Relaxed crystal structures

YCrSiO5 (C2/c), relaxed in r2SCAN:
{"group": "C2/c", "cell": {"a": 6.49, "b": 8.658, "c": 6.896, "beta": 112.92}, "sites": [["Y", "4e", 0, 0.1704, 0.25], ["Cr", "4b", 0.5, 0, 0.5], ["Si", "4e", 0, 0.1794, 0.75], ["O", "4e", 0.5, 0.0851, 0.75], ["O", "8f", 0.1757, 0.0627, 0.9215], ["O", "8f", 0.3884, 0.2137, 0.3792]]}

Mn2SiO4 (I-42d), relaxed in r2SCAN:
{"group": "I-42d", "cell": {"a": 7.178, "c": 6.645}, "sites": [["Mn", "8d", 0.1632, 0.25, 0.125], ["Si", "4b", 0, 0, 0.5], ["O", "16e", 0.3112, 0.4935, 0.1378]]}

Co2SiO4 (I-42d), relaxed in r2SCAN:
{"group": "I-42d", "cell": {"a": 7.004, "c": 6.482}, "sites": [["Co", "8d", 0.158, 0.25, 0.125], ["Si", "4b", 0, 0, 0.5], ["O", "16e", 0.3064, 0.4886, 0.1408]]}

Co2SiO4 (I-42d), relaxed in HSE06:
{"group": "I-42d", "cell": {"a": 7.03, "c": 6.518}, "sites": [["Co", "8d", 0.159, 0.25, 0.125], ["Si", "4b", 0, 0, 0.5], ["O", "16e", 0.3076, 0.4892, 0.1406]]}

CaMnSiO5 (C2/c), relaxed in r2SCAN:
{"group": "C2/c", "cell": {"a": 6.471, "b": 8.551, "c": 6.863, "beta": 114.22}, "sites": [["Ca", "4e", 0, 0.1693, 0.25], ["Mn", "4b", 0.5, 0, 0.5], ["Si", "4e", 0, 0.1859, 0.75], ["O", "4e", 0.5, 0.0674, 0.75], ["O", "8f", 0.1898, 0.0672, 0.914], ["O", "8f", 0.3984, 0.207, 0.3878]]}

LiFeSiO4 (C2221), relaxed in r2SCAN:
{"group": "C222_1", "cell": {"a": 7.267, "b": 7.154, "c": 6.596}, "sites": [["Li", "4a", 0.8061, 0, 0], ["Fe", "4a", 0.1829, 0, 0], ["Si", "4b", 0, 0.6782, 0.25], ["O", "8c", 0.3152, 0.9506, 0.7619], ["O", "8c", 0.0088, 0.8111, 0.0496]]}

LaMnSiO5 (C2/c), relaxed in r2SCAN:
{"group": "C2/c", "cell": {"a": 6.784, "b": 8.931, "c": 6.751, "beta": 108.69}, "sites": [["La", "4e", 0, 0.1559, 0.25], ["Mn", "4b", 0.5, 0, 0.5], ["Si", "4e", 0, 0.1958, 0.75], ["O", "4e", 0.5, 0.0778, 0.75], ["O", "8f", 0.1552, 0.0867, 0.9256], ["O", "8f", 0.3856, 0.1975, 0.3787]]}

LuMnSiO5 (C2/c), relaxed in r2SCAN:
{"group": "C2/c", "cell": {"a": 6.423, "b": 8.978, "c": 6.695, "beta": 113.22}, "sites": [["Lu", "4e", 0, 0.1795, 0.25], ["Mn", "4b", 0.5, 0, 0.5], ["Si", "4e", 0, 0.1598, 0.75], ["O", "4e", 0.5, 0.0821, 0.75], ["O", "8f", 0.1783, 0.0436, 0.9205], ["O", "8f", 0.3883, 0.2373, 0.3823]]}

CaMnSiO4F (P-1), relaxed in r2SCAN:
{"group": "P-1", "cell": {"a": 5.324, "b": 5.422, "c": 7.524, "alpha": 105.46, "beta": 104.32, "gamma": 105.74}, "sites": [["Ca", "2i", 0.1685, 0.4769, 0.8069], ["Mn", "1a", 0, 0, 0], ["Mn", "1h", 0.5, 0.5, 0.5], ["Si", "2i", 0.4605, 0.0706, 0.7558], ["O", "2i", 0.1994, 0.8047, 0.1253], ["O", "2i", 0.3259, 0.1614, 0.9288], ["O", "2i", 0.3472, 0.7422, 0.6407], ["O", "2i", 0.3716, 0.2384, 0.6165], ["F", "2i", 0.1374, 0.3274, 0.257]]}

BiMnSiO5 (C2/c), relaxed in r2SCAN:
{"group": "C2/c", "cell": {"a": 6.491, "b": 9.382, "c": 6.844, "beta": 113.56}, "sites": [["Bi", "4e", 0, 0.1896, 0.25], ["Mn", "4b", 0.5, 0, 0.5], ["Si", "4e", 0, 0.1623, 0.75], ["O", "4e", 0.5, 0.0782, 0.75], ["O", "8f", 0.1908, 0.061, 0.922], ["O", "8f", 0.3963, 0.2349, 0.3839]]}

LuBiMn2Si2O10 (C2), relaxed in HSE06:
{"group": "C2", "cell": {"a": 6.461, "b": 9.173, "c": 6.792, "beta": 113.34}, "sites": [["Bi", "2a", 0, 0.187, 0], ["Lu", "2b", 0, 0.8134, 0.5], ["Mn", "4c", 0.4989, -0.005, 0.2544], ["Si", "2b", 0, 0.1511, 0.5], ["Si", "2a", 0, 0.8326, 0], ["O", "2b", 0.5, 0.0766, 0.5], ["O", "2a", 0.5, 0.9193, 0], ["O", "4c", 0.1808, 0.0351, 0.6606], ["O", "4c", 0.1903, 0.9343, 0.1749], ["O", "4c", 0.3998, 0.2319, 0.1415], ["O", "4c", 0.3878, 0.7562, 0.6265]]}

SmMn2InSi2O10 (C2), relaxed in HSE06:
{"group": "C2", "cell": {"a": 6.509, "b": 8.958, "c": 6.817, "beta": 113.47}, "sites": [["Sm", "2a", 0, 0.176, 0], ["In", "2b", 0, 0.8124, 0.5], ["Mn", "4c", 0.503, -0.003, 0.2519], ["Si", "2b", 0, 0.1516, 0.5], ["Si", "2a", 0, 0.8361, 0], ["O", "2b", 0.5, 0.079, 0.5], ["O", "2a", 0.5, 0.9256, 0], ["O", "4c", 0.1749, 0.0299, 0.6614], ["O", "4c", 0.187, 0.9499, 0.16], ["O", "4c", 0.4046, 0.2344, 0.1434], ["O", "4c", 0.3904, 0.7567, 0.6284]]}

BiMnSiO5 (C2/c), relaxed in HSE06:
{"group": "C2/c", "cell": {"a": 6.492, "b": 9.397, "c": 6.858, "beta": 113.71}, "sites": [["Bi", "4e", 0, 0.1927, 0.25], ["Mn", "4b", 0.5, 0, 0.5], ["Si", "4e", 0, 0.1607, 0.75], ["O", "4e", 0.5, 0.078, 0.75], ["O", "8f", 0.192, 0.0596, 0.9196], ["O", "8f", 0.3971, 0.2365, 0.3841]]}

BiFeSiO5 (C2/c), relaxed in HSE06:
{"group": "C2/c", "cell": {"a": 6.613, "b": 8.982, "c": 6.952, "beta": 112.7}, "sites": [["Bi", "4e", 0, 0.1825, 0.25], ["Fe", "4b", 0.5, 0, 0.5], ["Si", "4e", 0, 0.1744, 0.75], ["O", "4e", 0.5, 0.0787, 0.75], ["O", "8f", 0.1821, 0.0692, 0.9191], ["O", "8f", 0.3936, 0.2192, 0.382]]}
